Relaxed structures: Al0.375Ga0.625N/In0.25Al0.75N on GaN(0001)

Each layer is strained to the substrate's lattice, and an alloy is one quasirandom cell.

A superlattice of the two layers (Al25Ga16In7N48), relaxed in r2SCAN:
96
Lattice="6.364 0 0 -3.182 5.5114 0 0 0 30.8685" pbc="T T T"
N -0.021 1.84 0.582
N -1.594 4.556 0.592
N 3.172 1.827 0.763
N 1.549 4.557 0.814
Ga 1.555 0.891 1.274
Ga 4.777 0.912 1.337
Al -0.038 3.642 1.256
Ga 3.184 3.668 1.349
N 1.568 0.898 3.219
N 0.003 3.669 3.176
N 4.762 0.87 3.276
N 3.141 3.679 3.286
Al 1.563 4.572 3.831
Ga -0.014 1.828 3.855
Ga 3.163 1.816 3.864
Ga -1.596 4.576 3.859
N 1.605 4.599 5.732
N -0.007 1.787 5.796
N 3.167 1.82 5.825
N -1.629 4.605 5.804
Al 3.163 3.668 6.345
Al 1.578 0.909 6.382
Al 4.765 0.9 6.357
Ga -0.004 3.663 6.374
N 3.172 3.675 8.229
N 1.546 0.93 8.27
N 4.807 0.927 8.251
N -0.004 3.628 8.31
Al -0.009 1.828 8.889
Ga 3.181 1.833 8.859
Ga -1.601 4.585 8.89
Ga 1.588 4.59 8.892
N 3.189 1.84 10.8
N -0.005 1.878 10.788
N -1.557 4.567 10.844
N 1.559 4.573 10.839
Ga 1.593 0.925 11.406
Ga 4.775 0.921 11.433
Al 0.006 3.669 11.435
Ga 3.18 3.67 11.444
N 1.61 0.933 13.34
N 0.047 3.698 13.345
N 4.773 0.889 13.383
N 3.155 3.687 13.391
Ga 0.015 1.833 13.962
Ga 3.186 1.837 14.02
Ga -1.585 4.61 13.955
Al 1.607 4.603 13.975
N 0.026 1.712 15.886
N -1.684 4.682 15.881
N 1.711 4.666 15.863
N 3.185 1.838 16.005
Al 4.818 0.925 16.5
Al 3.208 3.712 16.489
Al 1.572 0.91 16.555
In 0.001 3.676 16.596
N 4.942 1.013 18.369
N 3.345 3.777 18.351
N 1.478 0.86 18.484
N -0.102 3.617 18.726
In 3.209 1.861 19.141
Al 0.012 1.824 19.205
Al -1.603 4.614 19.186
In 1.659 4.628 19.217
N -1.617 4.604 21.115
N -0.003 1.827 21.159
N 3.192 1.861 21.276
N 1.613 4.603 21.335
Al 1.606 0.912 21.748
Al -0.018 3.698 21.74
Al 4.763 0.929 21.814
Al 3.201 3.684 21.833
N 1.726 0.854 23.612
N -0.011 3.831 23.634
N 4.65 0.874 23.67
N 3.194 3.674 23.728
In 0.022 1.844 24.298
Al 3.177 1.828 24.314
Al -1.59 4.623 24.275
Al 1.591 4.617 24.266
N -1.699 4.687 26.148
N 1.702 4.669 26.168
N 3.171 1.832 26.262
N 0.017 1.713 26.381
Al 3.199 3.706 26.79
Al 1.581 0.894 26.907
Al 4.785 0.914 26.855
In -0.015 3.714 26.94
N 4.898 0.977 28.723
N 3.331 3.757 28.673
N 1.479 0.828 28.83
N -0.119 3.599 29.054
Al -0.007 1.799 29.507
In 3.188 1.848 29.504
Al -1.613 4.588 29.528
In 1.64 4.596 29.57
